Relaxed structures from a DFT study of Si on As's site at the As core of the 30° Shockley partial in GaAs (F-43m)

They can include metastable forms and reference structures, such as a clean host or a free molecule. Learned potentials proposed many of the starting structures, and made any amorphous part.

The defect in the dipole's cell (As287Ga288Si, charge -1), relaxed in r2SCAN:
576
Lattice="21.4436 -19.6645 0.9696 20.3312 19.6645 -0.8532 0 0 16.0337" pbc="T T T"
As 12.494 9.409 -0.361
Ga 28.721 10.234 -0.285
As 17.197 6.136 -0.184
As 24.15 6.121 -0.152
Ga 19.516 6.943 -0.151
Ga 26.456 6.938 -0.205
As 19.49 9.396 -0.164
As 26.426 9.386 -0.208
Ga 14.829 10.216 -0.234
Ga 21.807 10.209 -0.157
As 14.856 12.677 -0.206
As 21.911 2.85 -0.072
Ga 17.259 3.685 -0.119
Ga 24.215 3.67 -0.098
As 21.807 12.663 -0.122
Ga 17.188 13.488 -0.132
Ga 24.119 13.479 -0.149
As 24.142 15.933 -0.075
Ga 22.021 0.398 0.045
As 17.252 15.944 -0.046
Ga 19.584 16.777 -0.019
As 12.977 -0.467 0.14
Ga 15.205 0.416 0.052
Ga 26.859 -2.856 0.237
Ga 12.91 -2.943 0.289
As 29.294 -6.934 0.401
As 31.642 -3.584 0.395
Ga 10.739 -6.229 0.469
Ga 31.623 -6.065 0.495
Si 10.761 -3.9 0.473
As 8.409 -7.008 0.598
Ga 6.113 -2.909 0.72
Ga 34 -2.806 0.861
As 6.144 -0.429 0.858
Ga 3.91 0.44 0.966
As 41.227 -0.424 1.099
Ga 38.938 0.412 1.16
As 4.222 2.885 1.205
As 34.163 -0.364 1.278
Ga 6.584 3.689 1.269
As 6.637 6.148 1.37
Ga 34.49 3.748 1.506
As 34.527 6.189 1.535
Ga 8.983 6.931 1.556
Ga 11.328 10.256 1.617
As 11.426 2.808 1.681
As 32.19 2.996 1.675
As 13.689 6.132 1.72
Ga 29.909 7.001 1.672
As 29.893 9.437 1.693
As 9.578 -0.635 1.765
Ga 13.739 3.674 1.795
As 27.622 6.135 1.79
Ga 16.016 6.946 1.805
As 16.001 9.403 1.785
As 22.962 9.39 1.843
Ga 18.327 10.214 1.838
Ga 25.273 10.206 1.803
As 25.268 12.655 1.835
As 18.431 2.856 1.909
As 25.381 2.856 1.91
Ga 20.742 3.671 1.92
Ga 27.678 3.681 1.85
As 20.679 6.124 1.861
Ga 22.992 6.938 1.853
As 18.34 12.67 1.875
Ga 20.662 13.487 1.893
As 23.217 -0.42 2.048
As 30.042 -0.407 1.954
Ga 25.517 0.404 2.009
As 20.711 15.943 1.977
Ga 23.03 16.772 1.957
As 16.275 -0.418 2.111
Ga 11.756 0.386 2.061
Ga 18.569 0.406 2.07
As 18.731 -16.789 2.208
Ga 21.044 -15.958 2.176
As 21.043 -3.685 2.191
Ga 16.403 -2.875 2.223
Ga 23.353 -2.871 2.192
As 21.107 -13.502 2.251
Ga 16.498 -12.666 2.312
Ga 23.427 -12.684 2.262
As 16.501 -10.218 2.334
As 23.449 -10.227 2.29
Ga 18.808 -9.404 2.291
Ga 25.774 -9.413 2.333
As 18.787 -6.952 2.273
As 25.767 -6.956 2.306
Ga 21.097 -6.138 2.258
As 14.119 -3.697 2.295
As 28.051 -3.677 2.284
Ga 9.591 -3.062 2.347
Ga 30.372 -2.819 2.32
Ga 14.142 -6.148 2.354
Ga 28.092 -6.133 2.378
Ga 32.17 0.656 2.376
As 30.449 -10.256 2.484
Ga 11.881 -9.436 2.472
As 11.857 -7.008 2.486
As 32.793 -6.932 2.535
Ga 7.241 -6.19 2.604
As 7.262 -3.748 2.677
Ga 7.512 0.412 2.736
Ga 35.135 -6.149 2.757
As 35.191 -3.691 2.843
Ga 37.547 -2.89 2.937
As 2.836 -0.426 2.975
Ga 0.554 0.419 3.036
As 37.791 -0.436 3.146
Ga 35.509 0.367 3.243
As 7.795 2.829 3.262
As 35.618 2.855 3.46
Ga 10.169 3.586 3.605
As 10.164 6.073 3.594
Ga 33.382 6.988 3.563
As 12.494 9.407 3.649
Ga 31.084 3.849 3.69
As 31.051 6.262 3.68
Ga 12.492 6.932 3.698
Ga 28.741 10.232 3.716
As 14.924 2.851 3.843
As 28.841 2.862 3.842
As 17.189 6.125 3.825
Ga 26.466 6.952 3.8
As 19.49 9.394 3.844
As 26.435 9.402 3.797
Ga 14.826 10.221 3.776
As 14.846 12.684 3.806
As 21.916 2.854 3.933
Ga 17.248 3.669 3.893
Ga 24.218 3.672 3.908
As 24.16 6.126 3.854
Ga 19.511 6.938 3.858
Ga 21.808 10.211 3.851
As 21.818 12.667 3.885
Ga 17.18 13.488 3.882
Ga 24.134 13.487 3.855
As 24.181 15.947 3.932
Ga 22.058 0.403 4.043
Ga 28.912 0.382 3.979
As 17.234 15.944 3.974
Ga 19.563 16.774 3.994
As 19.766 -0.419 4.064
As 26.627 -0.421 4.057
Ga 15.048 0.402 4.083
As 22.186 -16.783 4.173
Ga 17.579 -15.963 4.231
Ga 24.516 -15.953 4.185
As 17.583 -3.691 4.22
As 24.531 -3.691 4.22
Ga 19.88 -2.871 4.188
As 12.728 -0.443 4.189
As 17.64 -13.505 4.298
As 24.585 -13.497 4.269
Ga 19.95 -12.683 4.264
Ga 26.917 -12.683 4.334
As 19.965 -10.227 4.292
Ga 22.281 -9.41 4.29
As 15.326 -6.963 4.338
As 22.265 -6.956 4.271
Ga 17.628 -6.142 4.281
Ga 24.584 -6.144 4.295
Ga 12.932 -2.899 4.288
Ga 26.847 -2.865 4.253
As 13.053 -10.246 4.44
As 26.95 -10.221 4.352
Ga 15.349 -9.409 4.352
As 29.298 -6.931 4.409
As 31.659 -3.581 4.399
Ga 29.285 -9.405 4.46
Ga 10.681 -6.131 4.476
Ga 31.629 -6.064 4.5
As 10.623 -3.654 4.493
As 8.389 -6.987 4.598
Ga 6.173 -2.906 4.715
As 6.421 -0.438 4.81
Ga 34.04 -2.844 4.854
Ga 4.099 0.413 4.936
Ga 32.256 0.651 4.86
As 41.155 -0.425 5.128
Ga 38.868 0.414 5.202
As 4.251 2.873 5.203
As 34.38 -0.431 5.274
Ga 6.599 3.677 5.261
As 6.647 6.14 5.367
Ga 34.512 3.751 5.485
As 34.537 6.189 5.545
As 32.229 2.975 5.638
Ga 8.987 6.93 5.558
Ga 11.327 10.257 5.625
As 11.383 2.782 5.712
As 13.676 6.112 5.733
Ga 29.905 7.01 5.71
As 29.891 9.445 5.713
Ga 13.72 3.646 5.812
Ga 27.67 3.686 5.828
As 27.618 6.141 5.799
Ga 16.007 6.934 5.813
As 15.997 9.394 5.79
Ga 18.325 10.207 5.845
Ga 25.273 10.2 5.813
As 25.261 12.649 5.849
As 30.243 -0.35 5.948
As 18.436 2.855 5.915
As 25.375 2.857 5.919
Ga 20.746 3.67 5.926
As 20.681 6.123 5.868
Ga 22.994 6.936 5.858
As 22.962 9.388 5.85
As 18.342 12.664 5.879
Ga 20.664 13.486 5.897
Ga 18.589 0.405 6.04
Ga 25.481 0.403 6.047
As 20.716 15.942 5.975
Ga 23.034 16.779 5.951
As 16.299 -0.424 6.058
As 23.192 -0.422 6.075
As 18.717 -16.787 6.221
Ga 21.034 -15.956 6.188
As 21.043 -3.687 6.207
Ga 16.407 -2.878 6.209
Ga 23.351 -2.872 6.206
As 21.103 -13.5 6.261
Ga 16.505 -12.666 6.319
Ga 23.422 -12.677 6.272
As 16.505 -10.218 6.348
As 23.451 -10.22 6.298
Ga 18.812 -9.404 6.303
Ga 25.777 -9.405 6.344
As 18.788 -6.953 6.288
As 25.775 -6.946 6.315
Ga 14.16 -6.162 6.345
Ga 21.098 -6.14 6.271
As 14.117 -3.71 6.281
As 28.075 -3.658 6.289
Ga 30.401 -2.782 6.319
Ga 11.626 0.375 6.264
Ga 11.88 -9.441 6.44
As 11.864 -7.003 6.433
Ga 28.104 -6.119 6.385
As 30.45 -10.257 6.49
As 32.789 -6.931 6.546
Ga 7.236 -6.211 6.629
Ga 9.534 -3.016 6.618
As 7.228 -3.771 6.714
Ga 35.129 -6.146 6.777
As 35.174 -3.688 6.878
As 2.874 -0.418 6.912
Ga 7.354 0.428 6.942
Ga 37.526 -2.878 6.957
Ga 0.585 0.419 6.991
As 37.708 -0.419 7.202
As 9.518 -0.621 7.253
Ga 35.413 0.442 7.334
As 7.759 2.851 7.289
As 35.602 2.899 7.481
Ga 10.15 3.6 7.631
As 10.154 6.082 7.605
Ga 33.374 6.995 7.567
Ga 31.086 3.731 7.675
As 31.071 6.183 7.678
Ga 12.488 6.933 7.707
As 12.493 9.407 7.656
Ga 28.727 10.228 7.731
As 28.814 2.887 7.84
As 17.194 6.131 7.833
Ga 26.459 6.94 7.812
As 26.429 9.39 7.808
Ga 14.828 10.215 7.783
As 14.854 12.676 7.811
Ga 28.999 0.443 7.912
As 14.945 2.849 7.851
As 21.912 2.851 7.945
Ga 17.257 3.679 7.898
Ga 24.217 3.671 7.919
As 24.152 6.123 7.865
Ga 19.515 6.941 7.865
As 19.489 9.394 7.853
Ga 21.807 10.208 7.859
As 21.807 12.662 7.895
Ga 17.187 13.487 7.885
Ga 24.119 13.477 7.867
As 24.138 15.932 7.941
As 26.7 -0.408 8.033
As 17.249 15.943 7.97
Ga 19.58 16.777 7.996
As 19.722 -0.417 8.082
Ga 15.211 0.407 8.069
Ga 22.022 0.399 8.062
As 22.194 -16.784 8.173
Ga 17.58 -15.959 8.247
Ga 24.524 -15.956 8.183
As 17.56 -3.686 8.229
As 24.543 -3.683 8.227
Ga 19.864 -2.869 8.195
As 12.966 -0.461 8.158
As 17.64 -13.502 8.31
As 24.589 -13.5 8.269
Ga 19.951 -12.682 8.275
Ga 26.923 -12.694 8.335
As 19.97 -10.226 8.302
Ga 22.285 -9.408 8.3
As 22.273 -6.954 8.28
Ga 17.617 -6.14 8.29
Ga 24.592 -6.138 8.303
Ga 12.989 -2.926 8.304
Ga 26.861 -2.856 8.254
As 13.03 -10.221 8.446
As 26.951 -10.229 8.358
Ga 15.338 -9.41 8.36
As 15.312 -6.96 8.352
As 29.294 -6.935 8.418
As 31.642 -3.584 8.412
Ga 29.284 -9.409 8.467
Ga 10.736 -6.307 8.486
Ga 31.622 -6.065 8.512
As 10.758 -3.899 8.491
As 8.394 -7.004 8.613
Ga 6.105 -2.906 8.736
Ga 33.999 -2.806 8.878
As 6.144 -0.429 8.874
Ga 3.907 0.44 8.982
As 41.225 -0.424 9.115
Ga 38.937 0.411 9.176
As 4.222 2.884 9.222
As 34.162 -0.365 9.295
Ga 6.585 3.684 9.286
As 6.637 6.144 9.387
Ga 34.49 3.746 9.521
As 34.529 6.186 9.551
Ga 8.983 6.93 9.574
Ga 11.328 10.255 9.634
As 11.426 2.804 9.7
As 32.19 2.995 9.691
As 13.688 6.129 9.737
Ga 29.91 7.001 9.69
As 29.893 9.439 9.713
As 9.583 -0.628 9.779
Ga 13.74 3.67 9.814
As 27.623 6.137 9.808
Ga 16.016 6.944 9.822
As 16 9.401 9.801
Ga 25.274 10.205 9.823
As 18.431 2.855 9.926
As 25.382 2.857 9.927
Ga 20.743 3.67 9.936
Ga 27.679 3.681 9.867
As 20.68 6.123 9.878
Ga 22.992 6.938 9.87
As 22.963 9.39 9.86
Ga 18.326 10.213 9.855
As 18.339 12.669 9.891
As 25.266 12.655 9.853
Ga 20.66 13.486 9.91
As 30.042 -0.407 9.971
Ga 25.518 0.404 10.025
As 20.706 15.942 9.992
Ga 23.023 16.772 9.973
As 16.274 -0.418 10.132
As 23.218 -0.419 10.064
Ga 11.767 0.387 10.097
Ga 18.57 0.405 10.086
As 18.731 -16.789 10.226
Ga 21.043 -15.958 10.193
As 21.045 -3.685 10.207
Ga 16.405 -2.872 10.235
Ga 23.355 -2.87 10.208
As 21.107 -13.503 10.269
Ga 16.499 -12.669 10.328
Ga 23.427 -12.684 10.279
As 23.45 -10.227 10.307
Ga 18.811 -9.405 10.307
As 18.79 -6.953 10.291
As 25.767 -6.956 10.324
Ga 21.1 -6.138 10.274
As 14.115 -3.704 10.327
As 28.052 -3.677 10.302
Ga 30.372 -2.819 10.338
As 16.503 -10.22 10.352
Ga 25.774 -9.413 10.35
Ga 14.156 -6.158 10.37
Ga 28.092 -6.133 10.395
Ga 9.567 -3.018 10.426
Ga 32.17 0.655 10.393
As 30.449 -10.257 10.501
Ga 11.88 -9.438 10.484
As 11.862 -6.998 10.515
As 32.792 -6.933 10.552
Ga 7.241 -6.199 10.637
As 7.253 -3.754 10.687
Ga 35.135 -6.149 10.774
Ga 7.497 0.408 10.764
As 35.19 -3.692 10.86
Ga 37.546 -2.89 10.954
As 2.834 -0.426 10.991
Ga 0.552 0.419 11.052
As 37.791 -0.436 11.163
Ga 35.508 0.367 11.26
As 7.798 2.826 11.279
As 35.617 2.855 11.477
Ga 10.173 3.583 11.629
As 10.164 6.072 11.611
Ga 33.382 6.988 11.575
Ga 31.084 3.849 11.706
As 31.051 6.262 11.697
Ga 12.492 6.931 11.716
As 12.494 9.407 11.666
Ga 28.741 10.234 11.74
As 17.189 6.125 11.842
Ga 26.466 6.952 11.818
As 26.435 9.402 11.816
Ga 14.826 10.221 11.793
As 14.846 12.684 11.823
As 14.924 2.851 11.862
As 28.841 2.863 11.859
Ga 17.249 3.669 11.911
Ga 24.218 3.672 11.925
As 24.16 6.126 11.871
Ga 19.511 6.938 11.875
As 19.49 9.393 11.861
Ga 21.808 10.21 11.868
As 21.818 12.667 11.901
Ga 17.179 13.488 11.899
Ga 24.134 13.487 11.877
As 24.176 15.946 11.943
Ga 28.912 0.383 11.996
As 21.916 2.854 11.95
As 17.233 15.944 11.991
Ga 19.563 16.774 12.012
As 19.765 -0.418 12.081
As 26.627 -0.42 12.074
Ga 15.048 0.403 12.107
Ga 22.058 0.403 12.059
As 22.186 -16.783 12.19
Ga 17.579 -15.963 12.248
Ga 24.516 -15.953 12.202
As 17.58 -3.69 12.234
As 24.53 -3.691 12.237
Ga 19.878 -2.87 12.201
As 12.727 -0.441 12.222
As 17.64 -13.505 12.316
As 24.585 -13.497 12.286
Ga 19.95 -12.683 12.281
Ga 26.917 -12.684 12.35
As 19.965 -10.226 12.31
Ga 22.281 -9.41 12.307
As 22.265 -6.955 12.289
Ga 17.628 -6.142 12.296
Ga 24.584 -6.144 12.312
Ga 12.934 -2.897 12.328
Ga 26.847 -2.864 12.27
As 26.95 -10.222 12.368
Ga 15.349 -9.408 12.367
As 15.327 -6.962 12.36
As 29.298 -6.931 12.426
As 31.659 -3.582 12.417
As 13.053 -10.246 12.452
Ga 29.285 -9.405 12.477
Ga 10.681 -6.132 12.514
Ga 31.629 -6.064 12.517
As 10.626 -3.655 12.519
As 8.389 -6.986 12.628
Ga 6.167 -2.905 12.741
As 6.418 -0.438 12.836
Ga 34.04 -2.844 12.871
Ga 32.256 0.651 12.877
Ga 4.096 0.414 12.954
As 41.154 -0.425 13.145
Ga 38.867 0.415 13.219
As 4.25 2.873 13.22
As 34.38 -0.431 13.291
Ga 6.599 3.677 13.28
As 6.647 6.14 13.382
Ga 34.511 3.754 13.502
As 34.535 6.192 13.561
Ga 8.988 6.931 13.575
Ga 11.328 10.258 13.642
As 11.385 2.781 13.731
As 32.228 2.976 13.655
Ga 29.904 7.011 13.727
As 29.892 9.445 13.734
Ga 13.719 3.649 13.832
Ga 27.67 3.686 13.845
As 13.677 6.114 13.75
As 27.618 6.14 13.816
Ga 16.008 6.936 13.83
As 15.997 9.396 13.807
Ga 25.271 10.201 13.833
As 18.437 2.857 13.932
As 25.374 2.856 13.936
Ga 20.747 3.671 13.943
As 20.681 6.123 13.885
Ga 22.994 6.936 13.875
As 22.961 9.388 13.867
Ga 18.325 10.208 13.862
As 25.262 12.649 13.868
As 18.343 12.665 13.895
Ga 20.664 13.486 13.914
As 30.243 -0.349 13.965
As 20.718 15.943 13.991
Ga 23.037 16.778 13.969
As 16.3 -0.423 14.078
As 23.191 -0.422 14.092
Ga 18.588 0.406 14.057
Ga 25.48 0.403 14.064
As 18.717 -16.787 14.238
Ga 21.033 -15.956 14.205
As 21.039 -3.687 14.222
Ga 16.403 -2.879 14.224
Ga 23.348 -2.873 14.221
As 21.102 -13.5 14.278
Ga 16.503 -12.663 14.335
Ga 23.422 -12.676 14.289
As 23.45 -10.22 14.315
Ga 18.809 -9.402 14.319
As 18.785 -6.951 14.306
As 25.775 -6.946 14.332
Ga 21.095 -6.139 14.287
As 14.12 -3.7 14.316
As 28.075 -3.657 14.306
Ga 30.4 -2.782 14.336
Ga 11.616 0.374 14.305
As 16.502 -10.215 14.366
Ga 25.776 -9.405 14.36
Ga 14.148 -6.152 14.361
Ga 28.103 -6.119 14.401
As 30.451 -10.257 14.507
Ga 11.881 -9.439 14.453
As 11.863 -7.012 14.462
As 32.789 -6.931 14.563
Ga 7.235 -6.201 14.665
As 7.226 -3.763 14.723
Ga 9.555 -3.054 14.693
Ga 35.13 -6.146 14.794
As 35.175 -3.687 14.896
As 2.873 -0.417 14.93
Ga 37.527 -2.878 14.975
Ga 0.586 0.419 15.008
Ga 7.362 0.435 14.967
As 37.708 -0.418 15.219
As 9.51 -0.628 15.268
As 7.757 2.858 15.308
Ga 35.413 0.444 15.351
As 35.601 2.901 15.498
Ga 10.149 3.602 15.647
As 10.155 6.084 15.622
Ga 33.373 6.999 15.584
Ga 31.086 3.732 15.692
As 31.07 6.183 15.694
Ga 12.488 6.935 15.724
Ga 28.999 0.443 15.929
As 14.95 2.857 15.867
As 28.813 2.887 15.856
As 19.721 -0.417 16.098
As 26.699 -0.408 16.05
As 22.194 -16.784 16.189
Ga 24.524 -15.956 16.2
As 17.558 -3.684 16.246
As 24.54 -3.683 16.243
Ga 19.86 -2.869 16.212
Ga 17.58 -15.957 16.264
As 17.639 -13.5 16.327
As 24.589 -13.499 16.286
Ga 19.949 -12.681 16.292
As 19.968 -10.225 16.318
Ga 22.283 -9.408 16.317
As 22.27 -6.953 16.296
Ga 17.61 -6.138 16.307
Ga 24.59 -6.138 16.319
Ga 26.923 -12.694 16.351
As 26.951 -10.229 16.374
Ga 15.333 -9.403 16.378
As 15.305 -6.954 16.369
As 13.027 -10.22 16.463
Ga 29.284 -9.409 16.484
